Relaxed point defects in Hf4TaN4 (I4/m)

Each is one defect in a periodic cell, named by the atoms that it adds and removes. Nearby atoms may have rearranged, and its site needn't be the most stable one. Unless it was free, the lattice is the bulk crystal's, which may come from another functional.

Ti in place of one Hf atom (Hf31N32Ta8Ti), relaxed in r2SCAN:
72
Lattice="-7.0222 7.0222 0 7.0222 0 9.1239 14.0445 14.0445 18.2479" pbc="T T T"
N -1.392 4.201 2.279
Hf -4.929 7.731 2.268
Hf 1.421 2.819 4.562
N 0.692 4.912 4.559
N -2.109 6.334 4.562
Hf -2.815 8.438 4.562
N 4.207 1.4 6.845
Ta 3.514 3.512 6.844
Hf 0.7 4.929 6.846
N 2.826 5.632 6.847
N -1.392 11.223 6.847
Hf 2.093 7.731 6.859
Hf -0.679 9.123 6.859
N 6.345 2.117 9.125
Hf 5.628 4.2 9.125
Hf 2.822 5.615 9.125
N 4.911 6.344 9.125
Ta 0.014 7.043 9.125
N 2.104 7.749 9.125
Hf 4.18 8.46 9.125
Ti 1.361 9.843 9.125
N 0.708 11.895 9.125
Ta 0.004 14.042 9.125
N 8.434 2.828 11.374
Hf 7.725 4.911 11.392
Hf 4.928 6.332 11.402
N 4.198 8.425 11.397
Hf 6.331 9.12 11.403
Ta 3.506 10.533 11.393
N 5.629 11.224 11.407
N 2.824 12.642 11.399
Hf 2.099 14.736 11.405
Hf 9.844 5.608 13.687
Ta 7.027 7.028 13.687
N 9.14 7.714 13.69
N 6.339 9.138 13.689
Hf 8.443 9.842 13.688
Hf 5.611 11.228 13.689
N 7.714 11.934 13.692
N 4.914 13.357 13.688
Hf 4.208 15.461 13.688
Hf 11.95 6.332 15.972
N 11.22 8.425 15.977
N 8.434 9.85 16
Ta 10.528 10.533 15.982
Hf 7.725 11.934 15.983
N 9.846 12.642 15.975
Hf 9.121 14.736 15.97
Hf 6.331 16.142 15.971
N 5.629 18.247 15.968
N 13.359 9.131 18.249
Hf 12.638 11.228 18.249
Hf 9.839 12.605 18.249
N 11.936 13.357 18.249
N 9.143 14.724 18.249
Hf 11.231 15.458 18.249
Hf 8.445 16.863 18.249
N 7.719 18.961 18.249
N 15.444 9.845 20.532
Hf 14.744 11.952 20.529
Hf 11.952 13.353 20.529
N 11.229 15.445 20.529
Hf 13.366 16.145 20.516
Ta 10.537 17.556 20.531
N 9.848 19.677 20.528
Hf 16.866 12.631 22.811
Ta 14.049 14.05 22.811
N 16.162 14.736 22.808
N 13.361 16.16 22.809
Hf 12.633 18.25 22.81
Hf 18.974 13.353 25.094
N 15.444 16.867 25.09

Ti in place of one Ta atom (Hf32N32Ta7Ti), relaxed in r2SCAN:
72
Lattice="-7.0222 7.0222 0 7.0222 0 9.1239 14.0445 14.0445 18.2479" pbc="T T T"
Ti 0 0 0
N -1.395 4.204 2.286
Hf -4.915 7.724 2.282
Hf 1.413 2.816 4.562
N 0.69 4.908 4.56
N -2.114 6.332 4.56
Ta 0 7.022 4.571
Hf -2.816 8.435 4.562
N 4.204 1.394 6.84
Hf 0.702 4.915 6.842
N 2.819 5.628 6.84
Hf 2.107 7.724 6.842
Hf -0.702 9.13 6.842
N -1.395 11.226 6.838
Ta 3.511 3.511 6.858
N 6.345 2.078 9.124
Hf 5.602 4.205 9.124
Hf 2.801 5.615 9.124
N 4.908 6.34 9.124
Ta 7.022 7.022 9.124
N 2.078 7.7 9.124
Hf 4.205 8.443 9.124
Hf 1.407 9.823 9.124
N 0.683 11.931 9.124
N 8.416 2.819 11.408
Hf 7.721 4.922 11.4
Hf 4.922 6.324 11.4
N 4.204 8.417 11.41
Hf 6.324 9.123 11.4
Ta 3.511 10.533 11.39
N 5.628 11.226 11.408
N 2.818 12.65 11.41
Hf 2.101 14.743 11.4
Hf 9.838 5.609 13.686
N 9.136 7.712 13.684
N 6.332 9.136 13.684
Hf 8.435 9.838 13.686
Hf 5.609 11.228 13.686
N 7.712 11.931 13.688
N 4.908 13.355 13.688
Hf 4.206 15.458 13.686
Hf 11.944 6.324 15.972
N 11.226 8.417 15.962
N 8.416 9.841 15.964
Ta 10.533 10.533 15.982
Hf 7.721 11.944 15.972
N 9.841 12.65 15.962
Hf 9.123 14.743 15.972
Hf 6.324 16.145 15.972
N 5.628 18.248 15.964
N 13.362 9.136 18.248
Hf 12.637 11.244 18.248
Hf 9.839 12.624 18.248
N 11.966 13.367 18.248
N 9.136 14.727 18.248
Hf 11.244 15.452 18.248
Hf 8.443 16.861 18.248
N 7.7 18.988 18.248
N 15.439 9.841 20.534
Hf 14.746 11.937 20.53
Hf 11.937 13.343 20.53
N 11.226 15.438 20.532
Hf 13.343 16.152 20.53
Ta 10.533 17.556 20.514
N 9.841 19.673 20.532
Hf 16.86 12.631 22.81
Ta 14.044 14.044 22.801
N 16.158 14.734 22.812
N 13.355 16.158 22.812
Hf 12.631 18.251 22.81
Hf 18.959 13.343 25.089
N 15.439 16.863 25.086

Ti in place of one N atom (Hf32N31Ta8Ti), relaxed in r2SCAN:
72
Lattice="-7.0222 7.0222 0 7.0222 0 9.1239 14.0445 14.0445 18.2479" pbc="T T T"
N -1.474 4.165 2.322
Hf -4.931 7.712 2.291
N -2.124 6.324 4.542
Hf 1.414 2.761 4.608
Ta -0.01 7.02 4.582
Hf -2.828 8.437 4.564
N 0.68 4.877 4.662
N 4.198 1.389 6.842
N 2.837 5.609 6.845
Hf 2.087 7.71 6.829
Hf -0.682 9.15 6.843
N -1.407 11.231 6.83
Ta 3.514 3.473 6.857
Hf 0.717 4.902 6.854
N 6.321 2.101 9.136
Hf 5.698 4.247 9.132
Hf 2.821 5.596 9.123
N 4.828 6.347 9.116
Ta 0.036 7.049 9.124
N 2.114 7.691 9.124
Hf 4.153 8.49 9.129
Hf 1.404 9.808 9.127
Ti 1.185 12.551 9.471
N 2.731 12.628 11.332
Hf 4.945 6.346 11.404
N 4.164 8.443 11.419
Hf 6.286 9.16 11.425
Ta 3.451 10.565 11.387
N 5.617 11.244 11.401
Hf 2.039 14.707 11.378
N 8.411 2.756 11.47
Hf 7.627 4.793 11.665
Hf 9.829 5.592 13.702
N 9.122 7.69 13.673
N 6.323 9.135 13.69
Hf 8.425 9.82 13.659
Hf 5.596 11.227 13.677
N 7.703 11.912 13.671
N 4.899 13.342 13.679
Ta 7.02 14.017 13.678
Hf 4.181 15.435 13.666
N 9.942 12.634 15.835
N 11.199 8.416 15.943
N 8.453 9.821 15.93
Ta 10.556 10.492 15.897
Hf 7.763 11.902 15.937
Hf 6.313 16.142 15.937
Hf 11.945 6.329 15.959
Hf 9.085 14.685 16.027
N 5.646 18.244 15.958
Hf 10.228 12.465 18.012
Ta 13.755 7.264 18.206
Hf 12.711 11.264 18.239
N 12.072 13.436 18.23
Hf 11.223 15.484 18.244
Hf 8.431 16.856 18.249
N 13.31 9.269 18.25
N 9.115 14.641 18.258
N 7.744 18.975 18.262
N 15.42 9.836 20.526
Hf 14.746 11.946 20.532
Hf 11.906 13.336 20.531
N 11.183 15.418 20.513
Hf 13.331 16.113 20.538
Ta 10.51 17.526 20.519
N 9.865 19.661 20.508
Hf 16.861 12.623 22.786
N 16.158 14.712 22.824
N 13.344 16.124 22.817
Hf 12.603 18.216 22.837
Hf 19.048 13.392 25.025
N 15.444 16.843 25.095
